Relaxed structures from a DFT study of a free-standing (010) film of 6 cation layers cut from brookite (Pbca) TiO2; indexed on a 9.2 × 5.4 × 5.1 Å cell, bare

They can include metastable forms, forms that only their symmetry keeps from distorting, and reference structures, such as a clean host or a free molecule. Many lattices were held, and may come from another functional. Learned potentials proposed many of the starting structures, and made any amorphous part.

A film (48 O and 24 Ti atoms), relaxed in r2SCAN+rVV10:
72
Lattice="5.1229 0 0 0 9.1668 0 0 0 29.5" pbc="T T F"
O 3.125 0.073 6.98
O 4.563 4.656 6.981
O 0.371 2.089 7.209
O 2.194 6.673 7.208
Ti 1.918 1.214 7.699
Ti 0.647 5.797 7.699
Ti 4.64 3.294 8.26
Ti 3.048 7.877 8.259
O 2.904 2.505 8.515
O 4.784 7.089 8.514
O 1.015 4.486 8.852
O 1.55 9.069 8.851
O 3.537 4.505 9.86
O 4.15 9.088 9.861
O 0.296 2.409 9.968
O 2.269 6.992 9.968
Ti 1.968 3.422 10.217
Ti 0.598 8.005 10.217
Ti 4.456 1.211 11.125
Ti 3.232 5.795 11.125
O 2.786 2.108 11.281
O 4.902 6.692 11.281
O 0.932 0.076 11.505
O 1.634 4.659 11.506
O 3.51 0.102 12.583
O 4.179 4.685 12.583
O 0.212 2.139 12.759
O 2.353 6.722 12.759
Ti 1.879 1.187 12.907
Ti 0.686 5.771 12.906
Ti 4.431 3.403 13.875
Ti 3.258 7.986 13.875
O 2.76 2.468 14.001
O 4.928 7.052 14.001
O 0.945 4.498 14.206
O 1.619 9.081 14.205
O 3.507 4.498 15.294
O 4.18 9.08 15.295
O 0.199 2.468 15.499
O 2.367 7.052 15.499
Ti 1.869 3.403 15.625
Ti 0.696 7.987 15.625
Ti 4.44 1.187 16.593
Ti 3.248 5.771 16.594
O 2.774 2.139 16.741
O 4.914 6.722 16.741
O 0.948 0.102 16.917
O 1.618 4.685 16.917
O 3.494 0.077 17.995
O 4.196 4.659 17.994
O 0.224 2.108 18.219
O 2.341 6.692 18.219
Ti 1.894 1.211 18.375
Ti 0.671 5.795 18.376
Ti 4.529 3.422 19.283
Ti 3.159 8.006 19.283
O 2.857 2.409 19.531
O 4.831 6.992 19.532
O 0.976 4.505 19.64
O 1.589 9.089 19.639
O 3.576 4.486 20.648
O 4.112 9.069 20.649
O 0.342 2.506 20.985
O 2.223 7.089 20.986
Ti 2.079 3.294 21.24
Ti 0.486 7.877 21.241
Ti 4.479 1.214 21.801
Ti 3.209 5.797 21.801
O 2.932 2.089 22.291
O 4.756 6.673 22.292
O 0.564 0.073 22.52
O 2.001 4.657 22.52
